Relaxed structures: Fm-3m NiSi2(110) on Pnma PtSi(100)

6 cells of NiSi2(110) on 6 of PtSi(100), with [001] along [010]; the film is strained by +4.0% and +0.7% in the plane and −1.2% along its normal. The learned potential PET-MAD placed the film on the substrate, for up to three pairs of terminations. DFT then relaxed up to 6 Å on each side of the interface, with the rest of the substrate held and the rest of the film rigid, and the same atoms of each slab alone.

The interface (42 Ni, 60 Pt and 144 Si atoms), relaxed in r2SCAN+rVV10:
246
Lattice="10.8184 0 0 0 11.8633 0 0 0 40.32" pbc="T T F"
Si 0.893 0.511 7.285
Si 4.499 0.511 7.285
Si 8.105 0.511 7.285
Si 0.893 6.442 7.285
Si 4.499 6.442 7.285
Si 8.105 6.442 7.285
Pt 2.695 1.81 8.101
Pt 6.301 1.81 8.101
Pt 9.908 1.81 8.101
Pt 2.695 7.742 8.101
Pt 6.301 7.742 8.101
Pt 9.908 7.742 8.101
Pt 0.895 4.213 8.208
Pt 4.501 4.213 8.208
Pt 8.107 4.213 8.208
Pt 0.895 10.145 8.208
Pt 4.501 10.145 8.208
Pt 8.107 10.145 8.208
Si 2.7 5.472 9.049
Si 6.306 5.472 9.049
Si 9.912 5.472 9.049
Si 2.7 11.403 9.049
Si 6.306 11.403 9.049
Si 9.912 11.403 9.049
Si 0.897 2.467 9.882
Si 4.503 2.467 9.882
Si 8.109 2.467 9.882
Si 0.897 8.399 9.882
Si 4.503 8.399 9.882
Si 8.109 8.399 9.882
Pt 2.699 1.109 10.938
Pt 6.305 1.109 10.938
Pt 9.911 1.109 10.938
Pt 2.699 7.041 10.938
Pt 6.305 7.041 10.938
Pt 9.911 7.041 10.938
Pt 0.894 4.755 11.027
Pt 4.5 4.755 11.027
Pt 8.107 4.755 11.027
Pt 0.894 10.687 11.027
Pt 4.5 10.687 11.027
Pt 8.107 10.687 11.027
Si 2.699 3.408 11.902
Si 6.305 3.408 11.902
Si 9.912 3.408 11.902
Si 2.699 9.34 11.902
Si 6.305 9.34 11.902
Si 9.912 9.34 11.902
Si 0.901 0.491 12.768
Si 4.508 0.491 12.768
Si 8.114 0.491 12.768
Si 0.901 6.422 12.768
Si 4.508 6.422 12.768
Si 8.114 6.422 12.768
Pt 2.705 1.819 13.734
Pt 6.311 1.819 13.734
Pt 9.917 1.819 13.734
Pt 2.705 7.751 13.734
Pt 6.311 7.751 13.734
Pt 9.917 7.751 13.734
Pt 0.901 4.113 13.791
Pt 4.508 4.113 13.791
Pt 8.114 4.113 13.791
Pt 0.901 10.044 13.791
Pt 4.508 10.044 13.791
Pt 8.114 10.044 13.791
Si 2.705 5.441 14.758
Si 6.311 5.441 14.758
Si 9.917 5.441 14.758
Si 2.705 11.373 14.758
Si 6.311 11.373 14.758
Si 9.917 11.373 14.758
Si 0.923 2.496 15.579
Si 4.525 2.471 15.563
Si 8.121 2.5 15.579
Si 0.899 8.411 15.569
Si 4.511 8.427 15.582
Si 8.113 8.409 15.565
Pt 2.738 1.144 16.523
Pt 6.341 1.138 16.521
Pt 9.938 1.168 16.549
Pt 2.693 7.09 16.52
Pt 6.31 7.083 16.517
Pt 9.897 7.084 16.515
Pt 0.916 10.72 16.531
Pt 0.901 4.802 16.611
Pt 4.507 4.772 16.585
Pt 8.13 4.809 16.607
Pt 4.536 10.723 16.603
Pt 8.14 10.7 16.567
Si 6.321 3.46 17.544
Si 2.686 3.438 17.561
Si 9.909 3.446 17.586
Si 2.746 9.397 17.624
Si 6.351 9.359 17.603
Si 9.955 9.363 17.577
Si 8.158 0.526 18.299
Si 4.534 6.357 18.349
Si 0.847 0.445 18.371
Si 4.479 0.534 18.403
Si 0.966 6.454 18.381
Si 8.182 6.472 18.435
Pt 6.296 1.858 19.338
Pt 0.994 9.97 19.343
Pt 2.586 1.798 19.354
Pt 0.686 4.099 19.435
Pt 8.151 4.074 19.433
Pt 2.865 7.703 19.361
Pt 6.272 7.67 19.36
Pt 10.067 7.735 19.381
Pt 8.222 9.984 19.397
Pt 4.682 10.065 19.436
Pt 9.876 1.801 19.484
Pt 4.393 3.935 19.573
Si 6.212 5.32 20.041
Si 6.487 11.485 19.987
Si 2.654 5.374 20.065
Si 2.749 11.388 20.052
Si 9.994 11.399 20.153
Si 9.805 5.559 20.359
Si 8.366 2.6 21.498
Si 0.287 2.78 21.59
Si 2.927 3.009 21.609
Si 5.706 2.875 21.655
Si 5.886 6.814 21.825
Si 2.804 7.016 21.781
Si 0.198 7.074 21.826
Si 8.258 10.713 21.827
Ni 6.877 0.799 21.864
Ni 1.725 1.031 21.945
Ni 1.417 4.953 21.881
Ni 7.124 8.688 21.923
Si 5.54 10.46 21.862
Ni 7.175 4.688 21.962
Si 8.423 6.717 22.016
Ni 1.558 8.927 21.971
Si 0.369 10.893 22.028
Si 2.83 10.832 22.216
Ni 9.688 2.888 23.539
Si 8.339 0.929 23.622
Ni 4.282 2.906 23.588
Si 2.918 4.83 23.617
Ni 4.321 6.752 23.561
Si 5.602 0.915 23.707
Si 0.229 0.982 23.669
Si 5.681 4.779 23.663
Si 0.192 4.869 23.745
Si 5.658 8.727 23.707
Si 3.035 8.754 23.727
Si 8.442 8.838 23.748
Si 3.043 0.931 23.767
Si 8.457 4.876 23.793
Ni 9.766 6.896 23.834
Si 0.18 8.868 23.764
Ni 4.376 10.732 23.806
Ni 9.68 10.85 23.761
Si 0.259 2.879 25.502
Si 2.947 2.894 25.532
Si 5.671 2.884 25.513
Si 8.358 2.866 25.512
Si 2.958 6.799 25.523
Si 5.679 6.798 25.528
Ni 1.611 0.913 25.59
Ni 7.011 0.934 25.589
Ni 1.619 4.834 25.597
Ni 7.017 4.848 25.604
Si 0.335 6.825 25.614
Si 8.33 6.826 25.609
Ni 1.636 8.806 25.579
Ni 7.012 8.782 25.583
Si 0.297 10.8 25.579
Si 2.93 10.794 25.6
Si 5.742 10.793 25.61
Si 8.317 10.8 25.588
Si 0.228 0.898 27.444
Si 3 0.898 27.443
Si 5.637 0.898 27.444
Si 8.409 0.898 27.443
Ni 4.319 2.874 27.443
Ni 9.728 2.874 27.443
Si 0.228 4.852 27.444
Si 3 4.852 27.443
Si 5.637 4.852 27.444
Si 8.409 4.852 27.443
Ni 4.319 6.829 27.443
Ni 9.728 6.829 27.443
Si 0.228 8.807 27.444
Si 3 8.807 27.443
Si 5.637 8.807 27.444
Si 8.409 8.807 27.443
Ni 4.319 10.783 27.443
Ni 9.728 10.783 27.443
Ni 1.614 0.9 29.308
Ni 7.023 0.9 29.308
Si 0.312 2.878 29.294
Si 2.913 2.879 29.293
Si 5.722 2.878 29.294
Si 8.322 2.879 29.293
Ni 1.614 4.854 29.308
Ni 7.023 4.854 29.308
Si 0.312 6.832 29.294
Si 2.913 6.833 29.293
Si 5.722 6.832 29.294
Si 8.322 6.833 29.293
Ni 1.614 8.809 29.308
Ni 7.023 8.809 29.308
Si 0.312 10.787 29.294
Si 2.913 10.787 29.293
Si 5.722 10.787 29.294
Si 8.322 10.787 29.293
Ni 4.316 2.88 31.064
Ni 9.725 2.88 31.064
Ni 4.316 6.834 31.064
Ni 9.725 6.834 31.064
Ni 4.316 10.789 31.064
Ni 9.725 10.789 31.064
Si 0.211 0.903 31.215
Si 3.01 0.905 31.218
Si 5.621 0.903 31.215
Si 8.419 0.905 31.218
Si 0.211 4.858 31.215
Si 3.01 4.86 31.218
Si 5.621 4.858 31.215
Si 8.419 4.86 31.218
Si 0.211 8.812 31.215
Si 3.01 8.814 31.218
Si 5.621 8.812 31.215
Si 8.419 8.814 31.218
Ni 1.609 0.92 32.969
Ni 7.018 0.92 32.969
Ni 1.609 4.875 32.969
Ni 7.018 4.875 32.969
Ni 1.609 8.829 32.969
Ni 7.018 8.829 32.969
Si 0.208 2.894 33.084
Si 3.007 2.894 33.081
Si 5.617 2.894 33.084
Si 8.416 2.894 33.081
Si 0.208 6.849 33.084
Si 3.007 6.849 33.081
Si 5.617 6.849 33.084
Si 8.416 6.849 33.081
Si 0.208 10.803 33.084
Si 3.007 10.803 33.081
Si 5.617 10.803 33.084
Si 8.416 10.803 33.081

The strained slab of Fm-3m NiSi2(110) alone (42 Ni and 84 Si atoms), relaxed in r2SCAN+rVV10:
126
Lattice="10.8184 0 0 0 11.8633 0 0 0 25.6" pbc="T T F"
Si 0.252 2.853 7.145
Si 3.037 2.854 7.146
Si 5.661 2.853 7.145
Si 8.446 2.854 7.146
Si 0.252 6.808 7.145
Si 3.037 6.808 7.146
Si 5.661 6.808 7.145
Si 8.446 6.808 7.146
Si 0.252 10.762 7.145
Si 3.037 10.762 7.146
Si 5.661 10.762 7.145
Si 8.446 10.762 7.146
Ni 1.644 0.878 7.253
Ni 7.053 0.878 7.253
Ni 1.644 4.832 7.253
Ni 7.053 4.832 7.253
Ni 1.645 8.787 7.253
Ni 7.053 8.787 7.253
Si 0.248 0.872 9
Si 3.042 0.872 8.999
Si 5.657 0.872 9
Si 8.451 0.872 8.999
Si 0.248 4.827 9
Si 3.042 4.827 9
Si 5.657 4.827 9
Si 8.451 4.827 8.999
Si 0.248 8.781 9
Si 3.042 8.781 9
Si 5.657 8.781 9
Si 8.451 8.781 8.999
Ni 4.35 2.849 9.149
Ni 9.759 2.849 9.149
Ni 4.35 6.804 9.149
Ni 9.759 6.804 9.149
Ni 4.35 10.758 9.149
Ni 9.759 10.758 9.149
Ni 1.646 0.869 10.917
Ni 7.055 0.869 10.917
Si 0.329 2.846 10.932
Si 2.962 2.846 10.933
Si 5.738 2.847 10.932
Si 8.372 2.847 10.933
Ni 1.646 4.823 10.917
Ni 7.055 4.824 10.917
Si 0.329 6.801 10.932
Si 2.962 6.801 10.933
Si 5.738 6.801 10.932
Si 8.372 6.801 10.933
Ni 1.646 8.778 10.917
Ni 7.055 8.778 10.917
Si 0.329 10.755 10.932
Si 2.963 10.755 10.933
Si 5.738 10.755 10.932
Si 8.372 10.755 10.933
Si 0.26 0.866 12.803
Si 3.032 0.866 12.802
Si 5.669 0.866 12.803
Si 8.441 0.866 12.802
Ni 4.351 2.842 12.802
Ni 9.76 2.842 12.802
Si 0.26 4.82 12.803
Si 3.032 4.82 12.802
Si 5.669 4.82 12.803
Si 8.441 4.82 12.802
Ni 4.351 6.797 12.802
Ni 9.76 6.797 12.802
Si 0.26 8.775 12.803
Si 3.032 8.775 12.802
Si 5.669 8.775 12.803
Si 8.441 8.775 12.802
Ni 4.351 10.751 12.802
Ni 9.76 10.751 12.802
Ni 1.646 0.868 14.667
Ni 7.055 0.868 14.667
Si 0.344 2.846 14.653
Si 2.945 2.847 14.652
Si 5.754 2.846 14.653
Si 8.354 2.847 14.652
Ni 1.646 4.822 14.667
Ni 7.055 4.822 14.667
Si 0.344 6.8 14.653
Si 2.945 6.801 14.652
Si 5.754 6.8 14.653
Si 8.354 6.801 14.652
Ni 1.646 8.777 14.667
Ni 7.055 8.777 14.667
Si 0.344 10.755 14.653
Si 2.945 10.755 14.652
Si 5.754 10.755 14.653
Si 8.354 10.755 14.652
Ni 4.348 2.848 16.423
Ni 9.757 2.848 16.423
Ni 4.348 6.802 16.423
Ni 9.757 6.802 16.423
Ni 4.348 10.757 16.423
Ni 9.757 10.757 16.423
Si 0.243 0.871 16.574
Si 3.042 0.873 16.576
Si 5.653 0.871 16.574
Si 8.451 0.873 16.576
Si 0.243 4.826 16.574
Si 3.042 4.827 16.576
Si 5.653 4.826 16.574
Si 8.451 4.827 16.576
Si 0.243 8.78 16.574
Si 3.042 8.782 16.576
Si 5.653 8.78 16.574
Si 8.451 8.782 16.576
Ni 1.641 0.888 18.328
Ni 7.05 0.888 18.328
Ni 1.641 4.842 18.328
Ni 7.05 4.842 18.328
Ni 1.641 8.797 18.328
Ni 7.05 8.797 18.328
Si 0.24 2.862 18.442
Si 3.039 2.862 18.44
Si 5.649 2.862 18.442
Si 8.448 2.862 18.44
Si 0.24 6.817 18.442
Si 3.039 6.816 18.44
Si 5.649 6.817 18.442
Si 8.448 6.816 18.44
Si 0.24 10.771 18.442
Si 3.039 10.771 18.44
Si 5.649 10.771 18.442
Si 8.448 10.771 18.44
